Relaxed surfaces of LiCd2InTe4 (I-4)

Miller indices refer to the conventional cell with roughly a = 6.5 Å, c = 13.1 Å. A slab's termination, or an adsorbate's site, needn't be the most stable one. Unless it was free, the lattice is the bulk crystal's, which may come from another functional.

A (102) slab (10 Cd, 5 In, 5 Li and 20 Te atoms), relaxed in r2SCAN with the first 8 atoms held:
40
Lattice="6.4793 0 0 0 18.3621 0 0 0 23.6688" pbc="T T F"
Te 1.563 0.002 11.78
Cd 3.24 2.304 11.823
Te 1.645 4.664 11.808
Li 3.24 6.895 11.823
Te 1.676 9.147 11.817
In 3.24 11.485 11.823
Cd 3.24 16.076 11.823
Te 1.594 13.765 11.888
Te 1.492 9.202 6.941
Te 1.467 13.816 7.047
Te 1.568 18.337 6.972
Te 1.447 4.581 7.138
Li 2.85 11.468 7.542
Cd 2.797 6.985 7.81
In 2.785 16.049 7.839
Cd 2.816 2.268 7.859
Li 0.116 -0.001 9.366
Cd 0.153 9.257 9.354
In 6.448 4.628 9.524
Te 4.791 11.444 9.475
Cd 0.033 13.688 9.478
Te 4.945 16.134 9.546
Te 4.98 2.226 9.574
Te 4.895 6.941 9.651
Te 4.908 6.866 13.999
Cd 0.005 9.249 14.129
Te 4.928 11.603 14.079
Te 4.936 16.017 14.091
In 0.012 0.018 14.177
Te 4.813 2.288 14.188
Cd 0.086 4.488 14.201
Li 0.147 13.825 14.338
In 2.811 6.9 15.764
Cd 2.791 11.605 15.85
Cd 2.747 16.033 15.857
Li 2.873 2.271 16.093
Te 1.418 0.015 16.545
Te 1.552 4.65 16.602
Te 1.511 9.189 16.571
Te 1.465 13.779 16.753

A (110) slab (6 Cd, 3 In, 3 Li and 12 Te atoms), relaxed in r2SCAN with the first 8 atoms held:
24
Lattice="7.9562 0 0 -2.6795 7.4914 0 0 0 25.914" pbc="T T F"
Li 0 0 11.794
Te -0.015 2.742 11.772
Cd 2.638 3.746 11.794
Te 2.69 6.582 11.815
Te -1.366 6.593 14.026
In 3.978 0 14.084
Te 3.926 2.812 14.142
Cd -1.34 3.746 14.084
Te 2.499 6.547 6.953
Te -0.06 2.905 7.153
Li 2.442 3.939 7.576
Cd 7.48 0.235 7.762
Cd 1.353 7.412 9.288
In -1.329 3.775 9.418
Te 3.988 2.79 9.526
Te -1.359 6.573 9.627
Te 0.133 2.842 16.413
Te 2.645 6.45 16.375
Cd -2.667 7.482 16.359
Li 2.782 3.682 16.525
Cd 3.672 0.322 18.092
In 6.259 3.969 18.094
Te -1.459 6.628 18.859
Te 3.918 2.922 19.017

A (103) slab (6 Cd, 3 In, 3 Li and 12 Te atoms), relaxed in r2SCAN with the first 10 atoms held:
24
Lattice="6.4793 0 0 -3.2397 11.6948 0 0 0 24.7559" pbc="T T F"
Li 3.24 6.31 10.358
Te 1.676 8.52 10.794
In 3.24 10.811 11.259
Te 4.834 1.34 11.77
Cd 0 3.618 12.16
Te 4.803 5.87 12.567
Cd 0 8.119 13.061
Te -1.594 10.436 13.509
Li 3.24 0.925 13.962
Te 1.676 3.135 14.398
Te 4.822 2.15 7.09
Te -1.786 6.695 7.982
In -0.545 4.272 8.279
Te -1.862 11.247 8.867
Cd -0.519 8.844 9.105
Cd 3.258 1.654 9.327
Te 1.68 4.067 9.947
In 3.268 5.437 14.879
Cd 2.763 10.314 15.251
Te 1.634 7.705 15.375
Cd -0.551 2.781 16.064
Te 4.517 0.472 16.48
Li -0.036 6.642 17.111
Te 4.526 4.88 17.298

A (110) slab (12 Cd, 6 In, 6 Li and 24 Te atoms), relaxed in r2SCAN:
48
Lattice="9.1632 0 0 0 13.0091 0 0 0 28.1687" pbc="T T F"
Te 6.682 1.75 6.896
Te 2.438 1.608 7.162
Li 4.676 0.212 7.616
Cd 9.069 0.826 7.568
Cd 6.723 3.365 9.192
Te 0.014 4.911 9.248
In 2.389 3.366 9.338
Te 4.525 5.101 9.259
Te 9.138 11.27 9.286
Te 4.567 11.23 9.5
In 6.916 9.966 10.239
Cd 2.198 9.918 10.269
Te 2.2 1.566 11.613
Te 6.907 1.558 11.583
Cd 0.024 6.177 11.697
Li 4.589 6.228 11.675
Li 9.153 12.937 11.673
Cd 4.544 0.039 11.838
Te 2.351 7.847 12.035
Te 6.839 7.873 11.962
Cd 2.28 3.144 13.917
In 6.881 3.092 13.906
Te 4.619 4.799 14.05
Te 0.043 11.297 13.973
Te 4.545 11.304 14.119
Te 9.12 4.793 14.196
In 2.283 9.597 14.263
Cd 6.883 9.649 14.251
Te 6.812 1.343 16.133
Te 2.324 1.368 16.206
Cd 4.619 6.543 16.33
Li 0.01 6.432 16.496
Li 4.574 12.732 16.493
Cd 9.139 12.682 16.472
Te 2.256 8.062 16.586
Te 6.963 8.07 16.555
Cd 6.965 3.413 17.899
In 2.247 3.462 17.93
Te 4.596 4.725 18.668
In 6.774 9.871 18.831
Te 0.025 4.765 18.883
Te 9.149 11.416 18.92
Te 4.638 11.606 18.909
Cd 2.44 9.869 18.977
Li 4.487 6.716 20.553
Cd 0.094 7.33 20.601
Te 6.725 8.113 21.007
Te 2.482 8.255 21.273
